Relaxed structures: Pmn21 Cu2MgSiS4(010) on Pm-3m SrTiO3(100)

2 cells of Cu2MgSiS4(010) on 6 of SrTiO3(100), with [100] along [010]; the film is strained by +4.0% and −4.9% in the plane and +0.1% along its normal. The learned potential PET-MAD placed the film on the substrate, for up to three pairs of terminations. DFT then relaxed up to 6 Å on each side of the interface, with the rest of the substrate held and the rest of the film rigid, and the same atoms of each slab alone.

The interface (24 Cu, 12 Mg, 90 O, 48 S, 12 Si, 30 Sr and 30 Ti atoms), relaxed in r2SCAN+rVV10:
246
Lattice="7.804 0 0 0 11.7059 0 0 0 50.4" pbc="T T F"
O 1.948 1.948 6.668
O 5.85 1.948 6.668
O 1.948 5.85 6.668
O 5.85 5.85 6.668
O 1.948 9.752 6.668
O 5.85 9.752 6.668
Sr 0.004 0.002 6.877
Sr 3.906 0.002 6.877
Sr 0.004 3.904 6.877
Sr 3.906 3.904 6.877
Sr 0.004 7.806 6.877
Sr 3.906 7.806 6.877
O 3.901 1.949 8.614
O 7.803 1.949 8.614
Ti 1.952 1.952 8.569
Ti 5.854 1.952 8.569
O 1.95 3.9 8.613
O 5.852 3.9 8.613
Ti 1.952 5.854 8.569
O 3.901 5.851 8.614
Ti 5.854 5.854 8.569
O 7.803 5.851 8.614
O 1.95 7.802 8.613
O 5.852 7.802 8.613
Ti 1.952 9.756 8.569
O 3.901 9.753 8.614
Ti 5.854 9.756 8.569
O 7.803 9.753 8.614
O 1.95 11.704 8.613
O 5.852 11.704 8.613
Sr 0.002 0.001 10.622
Sr 3.904 0.001 10.622
O 1.95 1.949 10.58
O 5.852 1.949 10.58
Sr 0.002 3.903 10.622
Sr 3.904 3.903 10.622
O 1.95 5.851 10.58
O 5.852 5.851 10.58
Sr 0.002 7.805 10.622
Sr 3.904 7.805 10.622
O 1.95 9.753 10.58
O 5.852 9.753 10.58
O 1.951 0 12.515
O 5.853 0 12.515
O 0 1.951 12.515
Ti 1.951 1.951 12.515
O 3.902 1.951 12.515
Ti 5.853 1.951 12.515
O 1.951 3.902 12.515
O 5.853 3.902 12.515
O 0 5.853 12.515
Ti 1.951 5.853 12.515
O 3.902 5.853 12.515
Ti 5.853 5.853 12.515
O 1.951 7.804 12.515
O 5.853 7.804 12.515
O 0 9.755 12.515
Ti 1.951 9.755 12.515
O 3.902 9.755 12.515
Ti 5.853 9.755 12.515
Sr 0 0 14.466
Sr 3.902 0 14.466
O 1.951 1.951 14.466
O 5.853 1.951 14.466
Sr 0 3.902 14.466
Sr 3.902 3.902 14.466
O 1.951 5.853 14.466
O 5.853 5.853 14.466
Sr 0 7.804 14.466
Sr 3.902 7.804 14.466
O 1.951 9.755 14.466
O 5.853 9.755 14.466
O 1.951 0 16.417
O 5.853 0 16.417
O 0 1.951 16.417
Ti 1.951 1.951 16.417
O 3.902 1.951 16.417
Ti 5.853 1.951 16.417
O 1.951 3.902 16.417
O 5.853 3.902 16.417
O 0 5.853 16.417
Ti 1.951 5.853 16.417
O 3.902 5.853 16.417
Ti 5.853 5.853 16.417
O 1.951 7.804 16.417
O 5.853 7.804 16.417
O 0 9.755 16.417
Ti 1.951 9.755 16.417
O 3.902 9.755 16.417
Ti 5.853 9.755 16.417
Sr 0 0 18.368
Sr 3.902 0 18.368
O 1.951 1.951 18.368
O 5.853 1.951 18.368
Sr 0 3.902 18.368
Sr 3.902 3.902 18.368
O 1.951 5.853 18.368
O 5.853 5.853 18.368
Sr 0 7.804 18.368
Sr 3.902 7.804 18.368
O 1.951 9.755 18.368
O 5.853 9.755 18.368
O 3.909 1.949 20.23
O 1.966 7.809 20.247
Ti 1.934 1.931 20.274
Ti 5.821 1.933 20.274
O 0.008 1.954 20.321
O 1.959 3.92 20.317
O 5.87 3.919 20.316
O 0.014 5.862 20.348
Ti 1.93 5.854 20.314
O 3.916 5.854 20.301
Ti 5.823 5.854 20.312
O 5.872 7.809 20.253
Ti 1.933 9.709 20.312
Ti 5.822 9.712 20.312
O 3.914 9.768 20.298
O 1.955 11.698 20.337
O 5.872 11.698 20.338
O 0.013 9.752 20.36
O 2.051 1.989 22.201
O 5.76 1.992 22.204
Sr 3.877 3.917 22.295
Sr 7.776 3.897 22.283
O 2.025 5.977 22.281
O 5.829 5.972 22.286
O 2.034 9.613 22.3
O 5.807 9.616 22.305
Sr 3.884 11.651 22.283
Sr 7.78 11.663 22.287
Sr 7.77 7.787 22.398
Sr 3.882 7.774 22.455
O 1.993 0.029 23.932
O 5.872 0.033 23.936
Ti 1.892 1.907 24.013
Ti 5.774 1.909 24.025
O 1.968 3.891 24.009
O 5.896 3.886 24.017
O 0.038 1.937 24.078
O 0.047 5.855 24.1
O 0.051 9.78 24.138
Ti 1.863 5.741 24.161
Ti 5.786 5.735 24.172
Ti 1.871 9.776 24.174
Ti 5.777 9.779 24.187
O 3.938 1.963 24.293
O 3.958 5.812 24.267
O 3.958 9.822 24.34
O 2.02 7.839 24.443
O 5.887 7.839 24.44
Cu 2.015 7.596 26.404
Cu 5.937 7.597 26.398
S 1.827 5.297 26.744
S 6.102 5.301 26.748
S 1.807 10.923 26.682
S 6.121 10.925 26.681
Cu 2 1.356 27.191
Cu 5.934 1.356 27.199
S 0.065 2.398 27.386
S 0.067 8.176 27.513
Si 0.063 4.542 27.613
Mg 3.965 4.638 27.662
S 3.969 7.907 27.698
Si 0.062 10.261 27.709
Mg 3.964 10.313 27.652
S 3.966 2.177 27.817
S 0.062 4.989 29.708
S 0.062 10.949 29.727
Mg 0.064 1.705 29.771
Mg 0.061 7.438 29.814
Si 3.964 7.379 29.789
Si 3.966 1.513 29.882
S 3.965 5.263 30.001
S 3.965 11.104 29.969
Cu 1.996 4.448 30.771
Cu 5.932 4.45 30.776
S 2.223 8.059 30.849
S 5.704 8.061 30.85
Cu 1.983 10.296 30.765
Cu 5.946 10.298 30.77
S 2.219 2.207 30.884
S 5.712 2.209 30.883
S 1.824 5.131 32.963
S 6.122 5.146 32.961
S 1.824 10.984 32.963
S 6.122 10.999 32.961
Cu 2.049 1.52 33.073
Cu 5.85 1.543 33.08
Cu 2.049 7.373 33.073
Cu 5.85 7.396 33.08
S 0.06 2.335 33.854
S 0.06 8.188 33.854
Si 0.069 4.451 33.972
Si 0.069 10.304 33.972
Mg 3.977 4.556 34.064
Mg 3.977 10.409 34.064
S 3.953 2.122 34.202
S 3.953 7.975 34.202
S 0.05 5.05 36.027
S 0.05 10.903 36.027
Mg 0.072 1.633 36.17
Mg 0.072 7.485 36.17
Si 3.97 1.527 36.258
Si 3.97 7.38 36.258
S 3.959 5.264 36.378
S 3.959 11.117 36.378
Cu 1.945 4.466 37.149
Cu 1.945 10.319 37.149
Cu 5.951 4.452 37.158
Cu 5.951 10.305 37.158
S 2.219 2.218 37.27
S 5.723 2.21 37.266
S 2.219 8.071 37.27
S 5.723 8.063 37.266
S 1.813 5.167 39.327
S 6.113 5.165 39.327
S 1.813 11.02 39.327
S 6.113 11.018 39.327
Cu 2.088 1.558 39.488
Cu 5.844 1.556 39.489
Cu 2.088 7.411 39.488
Cu 5.844 7.41 39.489
S 0.063 2.345 40.223
S 0.063 8.198 40.223
Si 0.061 4.46 40.322
Si 0.061 10.313 40.322
Mg 3.964 4.595 40.435
Mg 3.964 10.448 40.435
S 3.966 2.147 40.619
S 3.966 8 40.619
S 0.053 5.1 42.373
S 0.053 10.953 42.373
Mg 0.066 1.725 42.593
Mg 0.066 7.578 42.593
Si 3.965 1.552 42.713
Si 3.965 7.405 42.713
S 3.955 5.267 42.786
S 3.955 11.12 42.786
Cu 1.993 4.205 42.986
Cu 5.913 4.205 42.984
Cu 1.993 10.058 42.986
Cu 5.913 10.058 42.984
S 2.215 2.157 43.766
S 5.717 2.153 43.762
S 2.215 8.01 43.766
S 5.717 8.006 43.762

The strained slab of Pmn21 Cu2MgSiS4(010) alone (24 Cu, 12 Mg, 48 S and 12 Si atoms), relaxed in r2SCAN+rVV10:
96
Lattice="7.804 0 0 0 11.7059 0 0 0 30.72" pbc="T T F"
S 1.82 5.072 6.713
S 6.11 5.075 6.711
S 1.821 10.926 6.713
S 6.112 10.927 6.713
Cu 2.006 1.288 7.462
Cu 5.915 1.287 7.462
Cu 2.006 7.14 7.462
Cu 5.914 7.141 7.461
S 0.06 2.328 7.695
S 0.059 8.181 7.697
Si 0.062 4.477 7.761
Si 0.064 10.33 7.762
Mg 3.966 4.636 7.874
Mg 3.966 10.489 7.875
S 3.961 2.157 8.086
S 3.961 8.01 8.086
S 0.065 5.052 9.852
S 0.065 10.906 9.852
Mg 0.062 1.651 10.046
Mg 0.061 7.502 10.047
Si 3.964 1.53 10.15
Si 3.964 7.383 10.15
S 3.967 5.266 10.238
S 3.967 11.118 10.238
Cu 1.956 4.471 10.988
Cu 5.979 4.474 10.992
Cu 1.956 10.324 10.988
Cu 5.979 10.327 10.992
S 2.21 2.228 11.144
S 5.717 2.231 11.143
S 2.21 8.08 11.143
S 5.717 8.084 11.143
S 1.825 5.125 13.209
S 6.123 5.141 13.207
S 1.825 10.979 13.209
S 6.123 10.994 13.207
Cu 2.05 1.515 13.319
Cu 5.851 1.538 13.325
Cu 2.05 7.367 13.319
Cu 5.851 7.391 13.325
S 0.061 2.329 14.099
S 0.061 8.182 14.099
Si 0.071 4.445 14.217
Si 0.071 10.298 14.217
Mg 3.978 4.551 14.309
Mg 3.978 10.404 14.309
S 3.954 2.116 14.447
S 3.954 7.969 14.447
S 0.052 5.044 16.273
S 0.052 10.897 16.273
Mg 0.073 1.627 16.415
Mg 0.073 7.48 16.415
Si 3.971 1.521 16.504
Si 3.971 7.374 16.504
S 3.961 5.258 16.623
S 3.961 11.111 16.623
Cu 5.952 4.446 17.404
Cu 1.946 4.46 17.395
Cu 1.946 10.313 17.395
Cu 5.952 10.299 17.404
S 2.22 2.212 17.516
S 5.724 2.204 17.512
S 2.22 8.065 17.516
S 5.724 8.057 17.512
S 1.814 5.161 19.572
S 6.114 5.159 19.572
S 1.814 11.014 19.572
S 6.114 11.012 19.572
Cu 2.089 1.552 19.734
Cu 5.845 1.551 19.735
Cu 2.089 7.405 19.734
Cu 5.845 7.404 19.735
S 0.064 2.34 20.469
S 0.064 8.193 20.469
Si 0.063 4.455 20.568
Si 0.063 10.308 20.568
Mg 3.965 4.589 20.681
Mg 3.965 10.442 20.681
S 3.967 2.141 20.864
S 3.967 7.994 20.864
S 0.054 5.095 22.618
S 0.054 10.947 22.618
Mg 0.067 1.719 22.839
Mg 0.067 7.572 22.839
Si 3.966 1.546 22.958
S 3.956 5.261 23.032
Si 3.966 7.399 22.958
S 3.956 11.114 23.032
Cu 1.994 4.199 23.232
Cu 5.914 4.199 23.229
Cu 1.994 10.052 23.232
Cu 5.914 10.053 23.229
S 5.718 2.147 24.008
S 2.216 2.151 24.011
S 2.216 8.005 24.011
S 5.718 8.001 24.008

The interface (24 Cu, 12 Mg, 90 O, 48 S, 12 Si, 30 Sr and 30 Ti atoms), relaxed in r2SCAN+rVV10:
246
Lattice="7.804 0 0 0 11.7059 0 0 0 51.2" pbc="T T F"
O 1.989 0.035 6.86
O 5.891 0.035 6.86
O 0.046 1.98 6.866
O 3.948 1.98 6.866
O 1.989 3.937 6.86
O 5.891 3.937 6.86
O 0.046 5.881 6.866
O 3.948 5.881 6.866
O 1.989 7.839 6.86
O 5.891 7.839 6.86
O 0.046 9.783 6.866
O 3.948 9.783 6.866
Ti 1.89 1.905 6.953
Ti 5.792 1.905 6.953
Ti 1.89 5.806 6.953
Ti 5.792 5.806 6.953
Ti 1.89 9.708 6.953
Ti 5.792 9.708 6.953
Sr 3.867 3.886 8.694
Sr 7.769 3.886 8.694
Sr 3.867 7.787 8.694
Sr 7.769 7.787 8.694
Sr 3.867 11.69 8.694
Sr 7.769 11.69 8.694
O 1.97 1.957 8.794
O 5.872 1.957 8.794
O 1.97 5.859 8.794
O 5.872 5.859 8.794
O 1.97 9.761 8.794
O 5.872 9.761 8.794
O 1.979 0.001 10.745
O 5.881 0.001 10.745
O 0.022 1.952 10.744
O 3.924 1.952 10.744
O 1.979 3.902 10.745
O 5.881 3.902 10.745
O 0.022 5.854 10.744
O 3.924 5.854 10.744
O 1.979 7.804 10.745
O 5.881 7.804 10.745
O 0.022 9.756 10.744
O 3.924 9.756 10.744
Ti 1.908 1.948 10.762
Ti 5.81 1.948 10.762
Ti 1.908 5.85 10.762
Ti 5.81 5.85 10.762
Ti 1.908 9.752 10.762
Ti 5.81 9.752 10.762
Sr 0 0 12.684
Sr 3.902 0 12.684
O 1.951 1.951 12.684
O 5.853 1.951 12.684
Sr 0 3.902 12.684
Sr 3.902 3.902 12.684
O 1.951 5.853 12.684
O 5.853 5.853 12.684
Sr 0 7.804 12.684
Sr 3.902 7.804 12.684
O 1.951 9.755 12.684
O 5.853 9.755 12.684
O 1.951 0 14.635
O 5.853 0 14.635
O 0 1.951 14.635
Ti 1.951 1.951 14.635
O 3.902 1.951 14.635
Ti 5.853 1.951 14.635
O 1.951 3.902 14.635
O 5.853 3.902 14.635
O 0 5.853 14.635
Ti 1.951 5.853 14.635
O 3.902 5.853 14.635
Ti 5.853 5.853 14.635
O 1.951 7.804 14.635
O 5.853 7.804 14.635
O 0 9.755 14.635
Ti 1.951 9.755 14.635
O 3.902 9.755 14.635
Ti 5.853 9.755 14.635
Sr 0 0 16.586
Sr 3.902 0 16.586
O 1.951 1.951 16.586
O 5.853 1.951 16.586
Sr 0 3.902 16.586
Sr 3.902 3.902 16.586
O 1.951 5.853 16.586
O 5.853 5.853 16.586
Sr 0 7.804 16.586
Sr 3.902 7.804 16.586
O 1.951 9.755 16.586
O 5.853 9.755 16.586
O 1.951 0 18.537
O 5.853 0 18.537
O 0 1.951 18.537
Ti 1.951 1.951 18.537
O 3.902 1.951 18.537
Ti 5.853 1.951 18.537
O 1.951 3.902 18.537
O 5.853 3.902 18.537
O 0 5.853 18.537
Ti 1.951 5.853 18.537
O 3.902 5.853 18.537
Ti 5.853 5.853 18.537
O 1.951 7.804 18.537
O 5.853 7.804 18.537
O 0 9.755 18.537
Ti 1.951 9.755 18.537
O 3.902 9.755 18.537
Ti 5.853 9.755 18.537
Sr 0 0.001 20.435
Sr 3.901 0.001 20.435
Sr 0.001 3.905 20.438
Sr 3.9 3.905 20.438
Sr 0 7.802 20.437
Sr 3.901 7.802 20.437
O 1.952 1.956 20.476
O 5.853 1.952 20.483
O 1.951 5.843 20.474
O 5.854 5.855 20.487
O 1.951 9.759 20.465
O 5.853 9.753 20.482
O 3.905 1.947 22.436
O 7.802 1.947 22.435
O 1.951 3.903 22.446
O 3.906 5.859 22.442
O 7.801 5.859 22.443
O 1.951 7.805 22.397
O 3.908 9.755 22.431
O 7.798 9.756 22.43
O 1.952 11.703 22.419
O 5.853 11.704 22.443
Ti 1.949 1.946 22.48
Ti 5.851 1.948 22.487
O 5.854 3.903 22.453
Ti 1.949 5.865 22.484
Ti 5.851 5.862 22.494
O 5.853 7.807 22.452
Ti 1.95 9.753 22.464
Ti 5.852 9.756 22.481
Sr 0.007 3.898 24.155
Sr 3.891 3.899 24.155
Sr 0.012 7.822 24.191
Sr 3.887 7.822 24.191
Sr 0.008 11.7 24.178
Sr 3.892 11.7 24.178
O 1.951 9.726 24.343
O 1.952 1.918 24.38
O 5.854 1.933 24.408
O 1.953 5.905 24.377
O 5.854 5.87 24.422
O 5.854 9.759 24.41
S 0.186 9.923 27.044
S 3.709 9.921 27.044
S 0.192 4.05 27.201
S 3.704 4.048 27.2
Cu 3.899 6.17 27.745
Cu 7.796 6.172 27.745
Cu 3.892 0.28 27.803
Cu 7.8 0.28 27.803
S 1.946 7.184 27.957
S 1.945 1.284 28.099
Si 1.947 9.329 28.085
Si 1.948 3.421 28.209
Mg 5.85 9.482 28.16
Mg 5.85 3.564 28.251
S 5.847 1.116 28.432
S 5.847 7.009 28.409
S 1.948 9.851 30.192
S 1.948 4.048 30.263
Mg 1.945 6.515 30.333
Mg 1.945 0.582 30.442
Si 5.848 0.494 30.498
Si 5.848 6.372 30.477
S 5.85 4.254 30.587
S 5.85 10.085 30.552
Cu 0.045 9.302 31.344
Cu 3.851 9.299 31.34
Cu 0.041 3.449 31.354
Cu 3.855 3.445 31.35
S 4.099 1.204 31.492
S 7.595 1.207 31.492
S 4.09 7.053 31.477
S 7.604 7.057 31.477
S 0.202 4.125 33.556
S 3.707 4.11 33.558
S 0.202 9.978 33.556
S 3.707 9.963 33.558
Cu 3.933 0.499 33.668
Cu 7.734 0.522 33.675
Cu 3.933 6.352 33.668
Cu 7.734 6.375 33.675
S 1.943 1.314 34.449
S 1.943 7.167 34.449
Si 1.953 3.429 34.567
Si 1.953 9.282 34.567
Mg 5.86 3.535 34.659
Mg 5.86 9.388 34.659
S 5.837 1.101 34.797
S 5.837 6.954 34.797
S 1.934 4.029 36.622
S 1.934 9.882 36.622
Mg 1.956 0.611 36.765
Mg 1.956 6.464 36.765
Si 5.853 0.506 36.853
Si 5.853 6.359 36.853
S 5.843 4.242 36.973
S 5.843 10.095 36.973
Cu 3.828 3.445 37.744
Cu 3.828 9.298 37.744
Cu 0.031 3.431 37.754
Cu 0.031 9.284 37.754
S 4.102 1.196 37.865
S 7.607 1.189 37.861
S 4.102 7.05 37.865
S 7.607 7.042 37.861
S 0.193 4.144 39.922
S 3.696 4.145 39.922
S 0.193 9.997 39.922
S 3.696 9.998 39.922
Cu 3.972 0.536 40.083
Cu 7.728 0.535 40.084
Cu 3.972 6.389 40.083
Cu 7.728 6.388 40.084
S 1.946 1.324 40.819
S 1.946 7.177 40.819
Si 1.945 3.439 40.917
Si 1.945 9.292 40.917
Mg 5.847 3.574 41.031
Mg 5.847 9.427 41.031
S 5.849 1.126 41.214
S 5.849 6.979 41.214
S 1.937 4.079 42.968
S 1.937 9.932 42.968
Mg 1.95 0.704 43.188
Mg 1.95 6.556 43.188
Si 5.848 0.531 43.308
Si 5.848 6.384 43.308
S 5.838 4.246 43.382
S 5.838 10.099 43.382
Cu 3.876 3.184 43.581
Cu 7.796 3.184 43.579
Cu 3.876 9.037 43.581
Cu 7.796 9.037 43.579
S 4.098 1.136 44.361
S 7.601 1.132 44.357
S 4.098 6.989 44.361
S 7.601 6.985 44.357
